Relaxed structures: amorphous Si57K18P13Ge12 oxide

A learned potential made each cell by melting and quenching, and DFT then relaxed it at 0 K.

A cell of the glass, with its volume free (Ge4K7O66P5Si21), relaxed in r2SCAN+rVV10:
103
Lattice="11.829 0 0 0 11.829 0 0 0 11.829" pbc="T T T"
Si 5.93 2.707 0.063
O 10.388 9.986 0.106
O 7.153 3.742 0.19
O 5.355 8.302 0.179
O 1.216 9.455 0.297
K 11.179 3.73 0.372
O 8.565 5.917 0.572
K 4.676 11.016 0.845
K 7.906 8.336 0.901
O 2.769 0.971 1.054
Si 11.66 9.788 1.111
Si 7.943 4.688 1.284
O 5.401 2.282 1.519
O 1.672 6.941 1.51
O 0.959 2.564 2.045
O 11.782 11.076 2.036
O 9.078 3.744 2.092
O 11.448 8.5 2.103
P 2.109 1.638 2.2
O 6.82 4.988 2.466
Si 0.856 7.63 2.72
Si 4.815 2.202 3.013
O 3.223 2.468 3.038
O 6.407 9.102 2.957
O 1.783 0.537 3.335
Si 0.35 11.612 3.506
O 5.184 0.715 3.58
O 1.897 8.497 3.621
Si 9.343 3.964 3.673
O 0.146 6.488 3.669
O 9.673 5.6 3.761
O 11.026 0.755 3.997
O 5.41 3.339 3.993
Si 6.61 4.42 3.959
O 10.517 3.193 4.4
P 6.15 8.98 4.393
O 7.964 3.687 4.466
P 10.702 6.408 4.593
O 10.124 7.868 4.582
O 0.521 10.422 4.604
K 1.584 3.933 4.767
O 5.096 7.903 4.832
Si 5.788 0.118 4.956
O 7.358 0.424 5.044
O 6.379 5.636 4.976
Si 1.603 9.298 5.017
O 5.604 10.313 5.008
O 9.377 10.556 5.003
Si 10.907 1.813 5.232
O 7.404 8.555 5.248
Ge 9.12 8.928 5.538
Si 5.31 6.528 5.756
O 2.841 10.031 5.769
O 11.004 5.831 5.896
Si 8.671 11.779 5.862
O 3.981 5.639 5.959
O 1.045 8.161 6.036
O 9.601 1.23 6.061
O 0.313 2.082 6.134
O 5.023 0.781 6.207
O 5.916 6.99 7.184
O 9.352 8.779 7.257
O 8.22 11.093 7.273
O 2.059 4.292 7.357
Si 3.206 5.339 7.422
Si 3.222 10.026 7.373
O 4.615 9.241 7.473
Si 1.492 7.84 7.584
Si 4.691 0.725 7.794
O 2.778 6.884 7.763
O 3.442 11.528 7.93
K 11.305 4.461 7.974
O 2.004 9.295 8.143
Si 5.628 8.235 8.183
Si 8.386 9.751 8.184
O 0.262 7.163 8.324
K 1.355 1.651 8.371
O 4.08 2.119 8.372
O 7 9.011 8.442
O 4.417 4.946 8.512
O 6.053 0.356 8.607
O 6.643 3.106 8.941
Ge 4.904 3.445 9.186
O 8.773 1.217 9.254
Ge 7.077 1.466 9.514
O 9.792 6.915 9.642
O 5.154 7.611 9.602
O 10.943 2.452 9.652
Si 11.209 7.539 9.651
O 11.363 9.198 9.662
O 8.921 10.09 9.67
K 7.595 5.835 9.957
O 10.836 11.821 9.986
P 10.062 1.393 10.235
Si 10.396 10.284 10.323
O 4.115 9.799 10.356
P 4.477 8.432 10.816
O 4.75 3.359 10.941
O 0.329 7 10.916
O 3.154 7.523 10.982
O 6.466 1.337 11.159
O 9.62 1.524 11.636
Ge 1.628 7.765 11.764

A cell of the glass, with its volume free (Ge5K6O63P4Si20), relaxed in r2SCAN+rVV10:
98
Lattice="11.3865 0 0 0 11.3865 0 0 0 11.3865" pbc="T T T"
O 2.616 6.549 0.111
O 7.613 6.977 0.065
P 6.779 8.197 0.084
O 2.129 3.926 0.432
O 5.343 2.178 0.544
Si 2.124 5.404 1.125
O 9.627 9.488 1.222
O 1.465 8.703 1.397
O 8.369 4.582 1.608
O 6.492 8.738 1.56
O 0.584 5.567 1.651
K 11.301 2.576 1.919
Si 5.383 2.047 2.135
O 5.806 5.37 2.108
O 3.117 5.307 2.404
Si 7.089 4.5 2.604
O 5.866 0.585 2.665
O 3.871 2.291 2.751
O 6.495 3.012 2.776
O 4.501 7.465 2.843
Si 4.514 5.859 2.968
Si 5.778 8.438 2.985
Si 1.309 8.782 2.967
Ge 0.26 5.894 3.338
K 9.02 10.899 3.45
O 0.218 9.977 3.507
O 9.968 6.093 3.652
O 1.053 7.379 3.735
O 5.188 9.757 3.667
O 1.832 0.771 3.75
O 9.534 2.11 3.78
O 2.527 9.556 3.787
O 7.6 4.973 4.045
O 6.918 7.839 3.969
Si 3.155 1.683 4.078
O 0.852 4.42 4.064
Si 5.497 11.262 4.082
Si 1.469 10.68 4.335
O 4.739 5.34 4.488
O 4.256 0.7 4.761
Si 8.949 5.486 4.766
O 2.639 2.82 5.096
Si 9.819 2.64 5.225
O 6.707 11.255 5.153
Si 1.193 3.527 5.374
O 9.64 4.258 5.532
O 0.044 2.404 5.606
Si 7.153 7.596 5.567
O 8.493 6.701 5.733
O 1.33 10.594 5.945
P 4.598 5.845 6.003
O 3.36 6.635 6.152
O 5.843 6.869 6.188
O 7.41 8.997 6.314
O 8.875 1.976 6.414
Si 6.605 10.399 6.613
O 1.281 4.454 6.681
O 10.085 11.117 6.822
K 5.917 2.363 6.883
O 4.883 4.695 6.899
O 5.163 10.278 7.178
Ge 0.265 10.613 7.32
Si 8.952 0.739 7.435
K 3.136 8.773 7.5
O 7.59 11.304 7.556
O 0.149 9.023 8.048
Si 0.757 4.356 8.188
O 8.313 5.303 8.34
O 10.883 5.372 8.334
O 1.071 0.283 8.424
O 0.284 2.851 8.584
O 9.337 1.263 8.91
P 9.527 5.795 8.985
O 9.639 7.355 8.979
K 5.831 6.094 9.097
O 1.97 4.768 9.171
Si 0.91 1.566 9.371
O 6.069 1.813 9.396
Si 10.809 8.435 9.389
K 4.937 10.789 9.83
O 2.39 1.972 9.893
O 4.482 3.906 10.136
O 10.002 9.71 10.059
Ge 2.797 3.65 10.232
O 2.745 9.263 10.159
O 0.388 7.703 10.41
Si 9.659 1.376 10.467
Si 5.743 2.874 10.479
O 9.653 5.303 10.479
O 11.289 1.246 10.619
O 5.558 8.277 10.641
O 6.851 4.083 10.7
O 7.683 9.49 10.937
Ge 1.957 8.177 11.149
O 9.251 2.722 11.224
O 8.965 0.154 11.307
Ge 8.446 4.298 11.291
P 9.114 9.977 11.332

A cell of the glass, with its volume free (Ge4K7O66P5Si21), relaxed in r2SCAN+rVV10:
103
Lattice="11.6451 0 0 0 11.6451 0 0 0 11.6451" pbc="T T T"
O 10.419 5.171 0.077
Si 8.837 5.452 0.147
K 2.935 0.436 0.186
O 7.019 9.297 0.281
O 9.873 10.186 0.337
O 0.901 6.566 0.461
P 11.222 10.768 0.495
O 8.44 6.862 0.882
Ge 6.889 7.654 0.881
O 0.632 9.569 0.943
O 8.164 4.228 0.95
Si 2.378 6.908 0.978
Si 4.145 4.515 1.108
O 5.624 4.929 1.617
O 3.108 5.642 1.644
O 11.275 0.068 1.775
O 3.832 3.028 1.777
O 6.258 2.408 1.913
O 2.226 8.058 2.123
Ge 7.076 4.092 2.34
K 6.716 10.997 2.292
P 1.178 9.178 2.358
O 6.16 7.917 2.462
P 4.873 2.195 2.589
O 4.459 0.794 2.754
O 11.607 8.43 3.011
O 1.758 10.305 3.074
Si 10.718 0.517 3.223
O 9.104 0.756 3.169
O 8.118 3.203 3.532
O 7.277 5.54 3.528
O 11.35 1.953 3.59
Ge 6.078 6.779 3.816
O 5.08 3.022 3.919
O 2.063 2.635 4.021
O 4.563 5.959 4.102
Si 8.304 1.755 4.187
O 11.019 11.091 4.389
O 6.906 0.954 4.459
Si 11.264 8.009 4.552
P 0.748 2.489 4.682
O 11.039 6.4 4.67
O 1.946 5.805 4.824
O 0.037 3.921 4.94
K 2.645 0.006 4.959
O 9.964 8.833 5.065
O 6.321 7.894 5.193
K 8.982 4.789 5.404
Si 0.496 5.401 5.381
Ge 3.529 5.468 5.397
O 3.76 8.782 5.387
Si 4.892 2.914 5.53
O 0.85 8.43 5.48
O 5.841 10.512 5.526
O 8.995 1.942 5.659
Si 10.353 10.327 5.663
Si 6.181 0.415 5.816
O 0.653 1.68 5.926
O 3.613 3.78 5.929
Si 5.33 8.999 5.855
O 4.832 1.351 5.968
O 6.234 3.652 6.173
O 9.006 11.043 6.15
Si 8.773 0.851 6.919
O 4.051 6.152 6.905
O 11.364 10.209 6.921
O 0.402 5.545 6.987
Si 3.269 8.857 7.01
O 7.107 0.767 7.087
Si 0.855 8.934 7.074
O 2.18 10.094 7.164
O 4.866 8.98 7.456
Si 6.496 4.345 7.619
O 2.156 7.821 7.571
O 7.17 5.868 7.656
O 11.34 7.983 7.894
O 9.748 5.817 8.017
Si 11.293 6.389 8.15
O 9.518 1.038 8.268
O 7.844 3.744 8.393
Si 3.994 5.514 8.413
K 0.668 1.048 8.504
O 5.155 4.34 8.485
Si 8.376 5.322 8.674
O 2.669 4.792 8.947
O 4.435 6.803 9.256
K 9.727 10.095 9.284
O 0.101 6.085 9.644
O 7.145 10.307 9.618
K 7.381 1.401 9.943
O 2.647 2.214 9.943
Si 2.597 3.737 10.243
O 8.309 5.596 10.246
O 5.009 9.164 10.404
Si 4.616 7.601 10.609
P 6.234 10.117 10.772
O 1.202 4.176 11.04
O 0.254 11.426 10.995
Si 0.248 5.462 11.121
O 3.865 4.327 11.18
O 5.81 6.864 11.419
O 3.239 7.573 11.441
O 5.687 11.342 11.436

A cell of the glass, with its volume free (Ge4K7O66P5Si21), relaxed in r2SCAN+rVV10:
103
Lattice="11.8366 0 0 0 11.8366 0 0 0 11.8366" pbc="T T T"
P 2.277 2.071 0.032
O 4.663 6.902 0.208
O 9.43 7.661 0.197
Si 11.008 8.12 0.202
O 1.899 0.524 0.343
O 8.904 10.143 0.293
O 11.132 11.646 0.494
Si 7.327 2.189 0.558
P 8.307 8.72 0.624
O 7.593 3.705 0.752
K 10.679 3.931 0.787
O 2.437 7.825 0.772
O 3.313 2.433 1.067
P 3.954 7.904 1.195
O 4.482 9.261 1.222
Si 0.669 0.072 1.311
K 4.597 11.774 1.641
O 11.287 8.636 1.681
O 7.183 1.204 1.895
O 1.142 10.565 2.073
O 8.343 8.72 2.172
O 0.351 1.236 2.401
O 0.834 4.647 2.455
O 4.039 7.163 2.564
K 3.44 4.262 2.835
O 9.594 1.377 2.923
Si 0.163 9.495 2.85
Si 8.042 1.047 3.228
O 6.577 7.225 3.347
Si 11.084 1.629 3.501
Si 8.023 7.89 3.55
O 10.831 10.406 3.577
O 9.202 6.831 3.834
O 7.823 11.393 3.82
O 11.144 3.208 3.859
P 0.454 4.377 3.862
Si 5.041 7.274 3.895
O 0.873 8.578 3.909
O 7.524 2.09 4.372
O 11.444 5.567 4.421
O 4.742 5.829 4.57
O 1.51 3.981 4.834
O 4.762 8.507 4.824
O 8.014 8.952 4.759
O 11.228 0.796 4.896
Si 10.273 6.49 5.034
O 5.277 3.34 5.114
Si 10.945 11.021 5.087
O 5.356 0.738 5.235
Si 8.028 10.503 5.163
Si 6.248 2.087 5.381
O 10.917 7.825 5.647
O 2.455 8.131 5.724
Ge 0.742 8.587 5.768
O 9.479 10.887 5.815
Ge 5.425 4.918 5.876
O 0.27 10.334 5.936
K 9.645 2.737 6.172
O 9.531 5.616 6.164
O 4.214 10.354 6.175
O 7.063 5.208 6.294
Si 3.87 8.73 6.339
O 6.898 10.779 6.277
Si 5.374 11.385 6.384
O 6.937 2.189 6.856
O 4.814 7.47 7.042
O 4.372 4.908 7.272
Si 8.32 5.623 7.286
K 1.728 3.937 7.461
O 0.609 8.298 7.624
O 5.192 0.266 7.839
O 3.182 9.063 7.937
Si 4.157 6.364 8.005
O 11.125 3.903 8.097
K 9.843 8.839 8.08
O 8.633 4.211 8.163
O 2.549 6.533 8.188
O 8.198 6.863 8.21
Ge 6.283 1.518 8.349
Si 2 8.098 8.41
P 9.952 3.839 9.009
O 7.584 0.707 9.153
O 9.699 2.256 9.226
O 5.49 2.805 9.202
O 4.792 6.254 9.51
Si 8.896 1.092 10.007
O 1.797 8.2 10.039
O 9.813 11.563 10.053
O 9.923 4.556 10.301
O 3.17 1.992 10.521
K 7.599 5.807 10.727
Ge 4.771 2.706 10.821
Si 4.176 5.8 10.93
O 2.548 5.808 10.969
O 11.062 9.368 10.968
Si 1.725 7.172 11.264
O 4.757 4.372 11.354
Si 10.247 10.729 11.36
O 8.531 1.449 11.524
O 1.032 2.819 11.641
O 0.16 6.926 11.621
O 5.886 1.712 11.692
O 7.056 8.396 11.802

A cell of the glass, with its volume free (Ge5K6O63P4Si20), relaxed in r2SCAN+rVV10:
98
Lattice="11.5596 0 0 0 11.5596 0 0 0 11.5596" pbc="T T T"
P 9.668 2.539 0.13
O 8.782 8.136 0.106
O 7.842 10.586 0.323
O 5.066 6.176 0.448
O 6.179 8.565 0.396
O 2.681 3.617 0.626
Ge 11.194 5.329 0.619
Si 7.634 0.476 0.925
O 9.098 1.297 0.852
K 2.535 10.636 1.007
O 10.479 3.373 1.063
O 9.641 5.787 1.256
Si 5.931 7.243 1.337
O 1.985 7.632 1.331
O 6.806 3.801 1.423
Si 8.867 7.191 1.43
O 7.369 6.65 1.745
O 2.193 1.497 1.891
O 4.53 2.585 1.867
P 2.962 2.741 1.911
O 0.798 5.31 1.944
O 7.103 0.537 2.429
Si 5.711 3.538 2.578
Si 1.518 6.654 2.569
O 9.382 8.179 2.611
O 5.246 7.617 2.745
O 2.686 3.599 3.164
O 4.997 4.844 3.151
O 2.776 6.176 3.45
O 0.462 7.436 3.491
O 3.111 10.469 3.473
O 6.466 2.737 3.755
K 11.267 3.291 3.805
O 5.765 9.906 3.842
Si 6.551 1.105 3.866
Si 3.536 4.849 3.967
Si 5.871 8.318 4.072
O 5.008 0.722 4.189
K 0.757 11.19 4.249
Ge 9.02 8.564 4.287
Si 4.397 10.749 4.292
O 7.391 7.892 4.484
O 9.151 10.26 4.611
O 10.153 1.16 4.694
Si 0.009 6.942 5.006
O 7.503 0.704 5.067
O 11.419 5.403 5.248
Si 9.06 0.225 5.305
O 10.179 7.785 5.31
O 4.967 7.903 5.373
O 3.755 4.528 5.469
O 1.209 7.637 5.905
O 4.3 10.416 5.92
K 6.169 5.398 6.079
K 3.989 2.106 6.447
O 1.827 0.876 6.547
Si 4.616 8.974 6.578
O 11.477 10.559 6.776
O 9.06 0.07 6.977
Si 1.905 7.629 7.327
O 3.327 8.419 7.376
O 8.683 9.034 7.365
Si 0.976 0.045 7.531
O 5.934 9.098 7.522
Ge 9.929 10.249 7.604
K 11.138 4.525 7.677
O 2.231 6.11 7.867
O 7.315 6.986 8.067
O 7.466 4.536 8.212
Si 7.341 8.614 8.161
O 0.864 8.197 8.422
O 0.057 1.051 8.609
O 1.639 10.664 8.717
P 8.014 5.764 8.852
O 9.463 5.96 9.041
O 4.584 6.027 9.143
O 10.607 9.915 9.215
Si 2.97 5.811 9.26
Si 0.649 9.517 9.342
O 2.729 4.243 9.636
O 7.387 9.197 9.672
P 0.228 1.171 10.139
O 1.472 2.092 10.349
O 7.289 5.98 10.301
O 10.497 2.07 10.447
O 5.563 3.762 10.462
Ge 5.605 5.538 10.465
O 2.451 6.738 10.471
Si 1.812 3.62 10.804
O 1.22 9.08 10.806
O 0.428 4.421 10.852
O 0.282 0.008 11.017
O 8.522 3.289 10.974
Si 7.562 9.108 11.267
Ge 6.803 3.047 11.415
O 11.492 6.904 11.392
Si 1.386 7.568 11.371
O 6.64 1.317 11.493

A cell of the glass, with its volume free (Ge4K7O66P5Si21), relaxed in r2SCAN+rVV10:
103
Lattice="11.4603 0 0 0 11.4603 0 0 0 11.4603" pbc="T T T"
O 7.959 7.452 0.041
K 4.634 4.921 0.14
Si 1.846 8.347 0.192
O 7.219 9.986 0.29
O 4.658 0.845 0.572
O 0.764 5.057 0.613
O 5.468 8.092 0.565
O 1.07 9.615 0.829
Ge 6.251 11.404 0.804
Si 7.045 8.489 0.856
O 2.085 0.508 1.369
O 2.018 7.252 1.351
O 7.43 1.036 1.524
O 9.931 0.53 1.591
O 6.254 3.514 1.612
Si 3.541 1.235 1.676
O 3.169 2.798 1.82
Si 1.529 5.792 1.803
K 0.159 2.634 2.139
Si 1.653 10.538 2.052
P 8.794 1.199 2.25
O 5.589 10.458 2.228
O 8.992 2.763 2.377
O 2.878 5.148 2.417
O 7.323 8.354 2.426
O 5.987 5.832 2.606
O 9.668 7.064 2.563
O 2.992 9.913 2.749
P 6.163 4.373 2.828
Si 3.339 3.765 3.131
O 0.517 5.738 3.065
O 0.471 10.776 3.133
O 3.984 0.796 3.179
Si 8.613 8.084 3.326
Si 4.381 10.668 3.268
O 9.473 9.484 3.48
Si 10.929 6.847 3.554
O 0.326 8.249 3.63
O 4.845 3.872 3.678
O 8.525 0.957 3.784
O 7.284 4.12 3.899
Si 11.023 9.671 3.909
Ge 8.42 2.781 4.234
O 2.325 3.353 4.335
O 8.193 7.415 4.719
O 9.985 3.389 4.83
O 4.738 10.284 4.779
K 5.53 6.985 4.895
O 10.457 6.504 5.026
O 11.085 9.963 5.487
O 7.627 2.366 5.816
K 1.676 6.871 5.797
Si 2.115 3.419 5.968
Si 9.032 6.592 6.004
O 3.596 8.36 6.18
Si 3.986 9.859 6.18
O 0.609 3.9 6.299
Si 10.423 3.866 6.346
O 2.695 10.942 6.317
O 2.398 1.91 6.56
O 3.201 4.442 6.56
O 7.512 6.12 6.598
O 9.302 0.1 6.659
O 9.722 5.223 6.817
Si 10.707 10.805 6.795
O 0.454 0.46 6.909
Ge 8.615 1.664 7.039
O 9.363 7.901 6.957
P 1.981 0.544 7.191
O 9.971 2.701 7.428
O 5.033 10.299 7.395
O 5.337 5.655 7.809
Si 6.734 6.434 7.955
O 0.256 7.42 7.991
O 6.438 8.049 7.976
O 10.729 9.838 8.091
Ge 3.734 5.044 8.199
Si 10.335 8.255 8.162
O 2.526 6.341 8.305
O 7.472 1.408 8.388
Si 5.977 9.495 8.423
O 2.272 0.449 8.631
O 7.292 10.402 8.746
K 4.545 1.544 9.141
Si 1.159 6.63 9.082
O 7.633 6.089 9.299
O 3.747 3.892 9.418
P 7.707 0.267 9.479
O 0.449 5.26 9.534
O 9.652 7.878 9.577
O 9.097 0.262 9.931
O 5.193 9.389 9.872
O 4.35 6.985 10.108
Si 8.765 6.732 10.306
O 1.232 7.68 10.342
O 6.602 0.634 10.493
K 0.054 0.652 10.522
P 4.586 8.27 10.766
Si 11.139 4.675 10.854
O 9.731 5.583 10.926
O 10.825 3.153 10.978
K 8.187 3.155 11.197
O 3.312 8.984 11.294
